Relaxed structures from a DFT study of the ligand transfer F* + AlCl(CH3)2 → Cl* + AlF(CH3)2, which hands Cl to a top Hf atom (originally bonded to 5 F and 3 O; already with 1 Cl in place of as many F) on fluorinated monoclinic HfO2(-111), with 18.3 F per nm²

They can include metastable forms and reference structures, such as a clean host or a free molecule. Learned potentials proposed many of the starting structures, and made any amorphous part.

A slab (AlC2Cl2F47H6Hf36O48), relaxed in r2SCAN+rVV10 with the first 48 atoms held:
142
Lattice="11.8704 0 0 -4.9449 11.0328 0 0 0 27.5" pbc="T T F"
F 9.338 1.95 6.002
F 3.736 5.632 6
F -1.868 9.308 6
F 6.496 1.331 6.55
F 0.893 5.012 6.549
F 7.156 8.689 6.55
F 2.478 2.904 6.79
F 8.741 6.584 6.793
F 3.136 10.257 6.793
F -0.059 2.375 6.91
F 6.208 6.051 6.912
F 0.603 9.726 6.913
F 7.902 3.656 7.112
F 2.297 7.333 7.113
F -3.308 11.009 7.113
F 10.588 0.273 7.436
F 4.982 3.952 7.436
F -0.624 7.63 7.437
O 4.238 0.622 7.831
Hf 9.644 2.478 7.787
O -1.368 4.301 7.831
Hf 4.039 6.155 7.787
O 4.898 7.978 7.832
Hf -1.566 9.832 7.786
Hf 6.326 0.195 8.047
Hf 0.721 3.875 8.045
Hf 6.986 7.552 8.046
Hf 3.796 2.488 8.232
Hf -1.809 6.166 8.234
Hf 4.457 9.844 8.233
F 8.348 0.873 8.5
F 2.743 4.551 8.499
F -2.862 8.229 8.502
Hf 0.484 0.349 8.714
Hf 6.749 4.027 8.713
Hf 1.143 7.705 8.713
F 1.806 2.053 8.871
O 5.873 2.157 8.941
F 8.072 5.729 8.873
O 0.267 5.835 8.941
F 2.467 9.407 8.875
O 6.533 9.512 8.942
O -0.677 2.062 9.205
O 5.588 5.74 9.205
O -0.017 9.419 9.206
O 8.494 3.226 9.455
O 2.889 6.904 9.455
O -2.716 10.583 9.456
O 3.816 2.919 10.162
O -1.799 6.592 10.169
O 4.475 10.269 10.192
O 6.614 0.208 10.507
O 0.997 3.879 10.466
O 7.26 7.559 10.504
O 0.208 0.248 10.823
O 6.481 3.929 10.814
O 0.874 7.616 10.812
Hf 5.491 1.976 11.1
Hf -0.096 5.649 11.076
Hf 6.15 9.342 11.142
O 4.2 0.42 11.246
O -1.399 4.102 11.235
Hf -0.291 2.318 11.287
Hf 5.981 5.988 11.296
O 4.872 7.774 11.29
Hf 0.374 9.681 11.3
O 9.634 1.69 11.544
Hf 8.537 3.485 11.495
O 4.033 5.365 11.524
Hf 2.92 7.143 11.499
Hf -2.678 10.818 11.512
O -1.569 9.036 11.553
Hf 2.754 3.812 11.707
Hf -2.863 7.472 11.727
Hf 8.379 0.12 11.755
O 1.762 1.855 11.965
O 8.016 5.515 12.027
O 2.437 9.204 11.993
O 1.635 5.582 12.312
O 7.249 1.91 12.352
O -3.95 9.256 12.355
O 4.416 2.852 12.629
O -1.161 6.524 12.625
O 5.084 10.212 12.724
O -0.252 2.627 13.331
O 0.451 10.024 13.341
O 6.002 6.232 13.363
O 2.617 0.042 13.618
O 8.933 3.708 13.586
O 3.268 7.326 13.583
O 2.358 3.653 13.844
F 0.143 0.126 13.909
O -3.216 7.261 13.857
F 0.824 7.463 13.89
O 3.049 10.994 13.932
Hf 1.492 1.784 14.039
F 6.372 3.736 13.983
Hf 2.157 9.14 14.063
Hf 7.751 5.4 14.155
F -0.072 4.927 14.326
F 6.253 8.55 14.333
F 5.473 1.349 14.397
Hf 7.593 1.974 14.587
Hf 4.373 3.312 14.624
Hf -1.144 6.977 14.552
Hf 1.946 5.647 14.716
Hf -3.595 9.266 14.713
O -1.497 8.86 14.836
Hf 5.168 10.695 14.753
O 9.627 1.567 14.914
O 4.004 5.222 14.917
Hf 4.87 7.007 14.945
Hf -1.364 3.358 15.028
F 4.009 9.03 15.149
Hf -0.712 10.715 15.07
F 3.179 1.811 15.371
F -2.29 5.477 15.356
F 0.351 2.15 15.657
F 6.573 5.937 15.722
F 1.051 9.536 15.69
F 8.075 3.63 15.755
F 2.754 7.11 15.918
F 6.752 10.165 15.947
F 0.216 6.602 15.986
F -2.717 10.651 15.963
F 7.166 1.159 16.221
F 1.807 4.485 16.215
F 8.244 8.068 16.21
F 5.358 3.184 16.254
F 4.576 0.19 16.848
F 5.226 7.711 16.84
Cl -1.241 3.689 17.345
Cl 4.408 10.749 17.287
Al 5.013 8.772 18.343
H 7.476 9.473 18.429
H 2.566 8.028 18.465
C 6.772 8.999 19.115
C 3.389 8.128 19.176
H 7.204 8.039 19.412
H 3.533 7.15 19.645
H 3.052 8.811 19.961
H 6.728 9.619 20.015

A slab (AlC2Cl2F47H6Hf36O48), relaxed in r2SCAN+rVV10 with the first 48 atoms held:
142
Lattice="11.8704 0 0 -4.9449 11.0328 0 0 0 27.5" pbc="T T F"
F 9.338 1.95 6.002
F 3.736 5.632 6
F -1.868 9.308 6
F 6.496 1.331 6.55
F 0.893 5.012 6.549
F 7.156 8.689 6.55
F 2.478 2.904 6.79
F 8.741 6.584 6.793
F 3.136 10.257 6.793
F -0.059 2.375 6.91
F 6.208 6.051 6.912
F 0.603 9.726 6.913
F 7.902 3.656 7.112
F 2.297 7.333 7.113
F -3.308 11.009 7.113
F 10.588 0.273 7.436
F 4.982 3.952 7.436
F -0.624 7.63 7.437
O 4.238 0.622 7.831
Hf 9.644 2.478 7.787
O -1.368 4.301 7.831
Hf 4.039 6.155 7.787
O 4.898 7.978 7.832
Hf -1.566 9.832 7.786
Hf 6.326 0.195 8.047
Hf 0.721 3.875 8.045
Hf 6.986 7.552 8.046
Hf 3.796 2.488 8.232
Hf -1.809 6.166 8.234
Hf 4.457 9.844 8.233
F 8.348 0.873 8.5
F 2.743 4.551 8.499
F -2.862 8.229 8.502
Hf 0.484 0.349 8.714
Hf 6.749 4.027 8.713
Hf 1.143 7.705 8.713
F 1.806 2.053 8.871
O 5.873 2.157 8.941
F 8.072 5.729 8.873
O 0.267 5.835 8.941
F 2.467 9.407 8.875
O 6.533 9.512 8.942
O -0.677 2.062 9.205
O 5.588 5.74 9.205
O -0.017 9.419 9.206
O 8.494 3.226 9.455
O 2.889 6.904 9.455
O -2.716 10.583 9.456
O 3.816 2.919 10.163
O -1.8 6.592 10.17
O 4.475 10.269 10.192
O 6.614 0.208 10.506
O 0.997 3.879 10.465
O 7.261 7.558 10.505
O 0.209 0.248 10.823
O 6.482 3.929 10.814
O 0.874 7.616 10.812
Hf 5.491 1.976 11.1
Hf -0.096 5.649 11.076
Hf 6.15 9.342 11.144
O 4.201 0.42 11.246
O -1.398 4.102 11.237
Hf -0.29 2.318 11.287
Hf 5.982 5.988 11.296
O 4.872 7.774 11.29
Hf 0.375 9.681 11.3
O 9.635 1.69 11.544
Hf 8.537 3.485 11.495
O 4.034 5.364 11.525
Hf 2.92 7.143 11.498
Hf -2.677 10.818 11.512
O -1.569 9.036 11.554
Hf 2.753 3.812 11.708
Hf -2.864 7.472 11.728
Hf 8.38 0.12 11.755
O 1.762 1.856 11.966
O 8.017 5.514 12.028
O 2.437 9.204 11.993
O 1.635 5.582 12.31
O 7.25 1.91 12.351
O -3.95 9.256 12.353
O 4.415 2.852 12.629
O -1.161 6.523 12.626
O 5.085 10.213 12.726
O -0.252 2.623 13.333
O 0.45 10.024 13.341
O 6.004 6.233 13.361
O 2.62 0.042 13.618
O 8.935 3.706 13.586
O 3.269 7.327 13.58
O 2.357 3.654 13.848
F 0.145 0.124 13.917
O -3.216 7.262 13.86
F 0.824 7.463 13.891
O 3.048 10.995 13.932
Hf 1.494 1.782 14.04
F 6.372 3.738 13.977
Hf 2.158 9.14 14.062
Hf 7.752 5.398 14.155
F -0.068 4.926 14.327
F 6.255 8.552 14.333
F 5.474 1.349 14.396
Hf 7.593 1.975 14.587
Hf 4.374 3.313 14.623
Hf -1.143 6.979 14.552
Hf 1.946 5.647 14.721
Hf -3.597 9.265 14.721
O -1.499 8.86 14.844
Hf 5.168 10.696 14.757
O 9.627 1.567 14.919
O 4.004 5.223 14.915
Hf 4.871 7.007 14.938
Hf -1.362 3.357 15.027
F 4.01 9.03 15.145
Hf -0.711 10.715 15.071
F 3.182 1.811 15.371
F -2.288 5.475 15.355
F 0.357 2.158 15.659
F 6.575 5.938 15.719
F 1.052 9.537 15.688
F 8.068 3.635 15.752
F 2.752 7.116 15.913
F 0.214 6.601 15.986
F 6.747 10.164 15.955
F -2.721 10.656 15.963
F 7.165 1.161 16.219
F 1.817 4.5 16.231
F 8.242 8.069 16.218
F 5.363 3.185 16.251
F 5.22 7.705 16.834
F 4.579 0.184 16.85
Cl -1.244 3.687 17.344
Cl 4.397 10.74 17.292
Al 4.938 8.74 18.34
H 2.45 8.129 18.378
H 7.398 9.417 18.524
C 3.281 8.072 19.086
C 6.665 8.948 19.183
H 3.372 7.027 19.395
H 7.075 7.981 19.49
H 2.985 8.641 19.972
H 6.594 9.565 20.084

A slab (AlC2Cl2F47H6Hf36O48), relaxed in r2SCAN+rVV10 with the first 48 atoms held:
142
Lattice="11.8704 0 0 -4.9449 11.0328 0 0 0 27.5" pbc="T T F"
F 9.338 1.95 6.002
F 3.736 5.632 6
F -1.868 9.308 6
F 6.496 1.331 6.55
F 0.893 5.012 6.549
F 7.156 8.689 6.55
F 2.478 2.904 6.79
F 8.741 6.584 6.793
F 3.136 10.257 6.793
F -0.059 2.375 6.91
F 6.208 6.051 6.912
F 0.603 9.726 6.913
F 7.902 3.656 7.112
F 2.297 7.333 7.113
F -3.308 11.009 7.113
F 10.588 0.273 7.436
F 4.982 3.952 7.436
F -0.624 7.63 7.437
O 4.238 0.622 7.831
Hf 9.644 2.478 7.787
O -1.368 4.301 7.831
Hf 4.039 6.155 7.787
O 4.898 7.978 7.832
Hf -1.566 9.832 7.786
Hf 6.326 0.195 8.047
Hf 0.721 3.875 8.045
Hf 6.986 7.552 8.046
Hf 3.796 2.488 8.232
Hf -1.809 6.166 8.234
Hf 4.457 9.844 8.233
F 8.348 0.873 8.5
F 2.743 4.551 8.499
F -2.862 8.229 8.502
Hf 0.484 0.349 8.714
Hf 6.749 4.027 8.713
Hf 1.143 7.705 8.713
F 1.806 2.053 8.871
O 5.873 2.157 8.941
F 8.072 5.729 8.873
O 0.267 5.835 8.941
F 2.467 9.407 8.875
O 6.533 9.512 8.942
O -0.677 2.062 9.205
O 5.588 5.74 9.205
O -0.017 9.419 9.206
O 8.494 3.226 9.455
O 2.889 6.904 9.455
O -2.716 10.583 9.456
O 3.812 2.916 10.17
O -1.796 6.588 10.175
O 4.472 10.27 10.172
O 6.6 0.204 10.479
O 0.998 3.881 10.479
O 7.265 7.556 10.483
O 0.21 0.248 10.817
O 6.477 3.929 10.815
O 0.871 7.606 10.813
Hf 5.503 1.972 11.087
Hf -0.099 5.65 11.088
Hf 6.162 9.329 11.093
O 4.21 0.418 11.267
Hf -0.296 2.312 11.301
O -1.393 4.098 11.26
Hf 5.976 5.989 11.296
O 4.871 7.775 11.256
Hf 0.366 9.665 11.297
O 9.628 1.685 11.532
Hf 8.531 3.474 11.517
O 4.03 5.363 11.541
Hf 2.926 7.15 11.507
O -1.582 9.035 11.536
Hf -2.681 10.822 11.511
Hf 8.344 0.132 11.715
Hf 2.737 3.81 11.713
Hf -2.868 7.478 11.724
O 1.757 1.851 11.983
O 8.019 5.526 12.005
O 2.418 9.209 11.983
O 7.242 1.904 12.337
O 1.644 5.584 12.333
O -3.967 9.252 12.339
O 4.419 2.854 12.636
O -1.162 6.541 12.643
O 5.09 10.223 12.643
O -0.276 2.544 13.357
O 6.01 6.265 13.351
O 0.397 9.901 13.352
O 2.646 0.04 13.601
O 8.946 3.736 13.593
O 3.341 7.431 13.594
F 0.166 0.048 13.942
O 2.357 3.618 13.853
F 6.417 3.747 13.901
O -3.23 7.286 13.864
F 0.853 7.403 13.934
O 3.025 10.978 13.857
Hf 1.487 1.754 14.077
Hf 7.766 5.416 14.114
Hf 2.155 9.124 14.083
F 5.485 1.208 14.292
F -0.102 4.877 14.334
F 6.152 8.591 14.323
Hf 4.433 3.282 14.567
Hf -1.144 6.965 14.576
Hf 5.098 10.663 14.584
Hf -3.681 9.261 14.739
Hf 7.495 1.909 14.755
Hf 1.918 5.568 14.77
O 4.009 5.167 14.892
O 9.582 1.502 14.976
Hf 4.861 6.98 14.983
O -1.597 8.828 14.965
Hf -0.753 10.656 15.04
Hf -1.417 3.305 15.073
F 3.247 1.82 15.367
F -2.327 5.502 15.371
F 3.925 9.179 15.385
F 0.341 2.125 15.678
F 6.548 5.795 15.673
F 1.003 9.474 15.69
F 8.222 3.481 15.827
F 2.767 7.049 15.906
F -2.893 10.738 15.902
F 5.778 2.844 15.981
F 0.214 6.542 16.002
F 6.404 10.254 16.027
F 7.35 0.759 16.243
F 1.787 4.411 16.249
F 7.979 8.132 16.228
F 4.521 0.157 16.813
F 5.246 7.536 16.847
Cl -1.167 3.759 17.35
H 4.678 4.522 17.615
H 3.277 5.474 18.152
C 4.312 5.208 18.388
Cl 7.567 6.15 18.63
Al 5.5 6.748 18.633
H 4.274 4.612 19.305
H 4.046 8.655 19.546
H 5.738 9.149 19.459
C 5.074 8.313 19.699
H 5.189 8.121 20.769
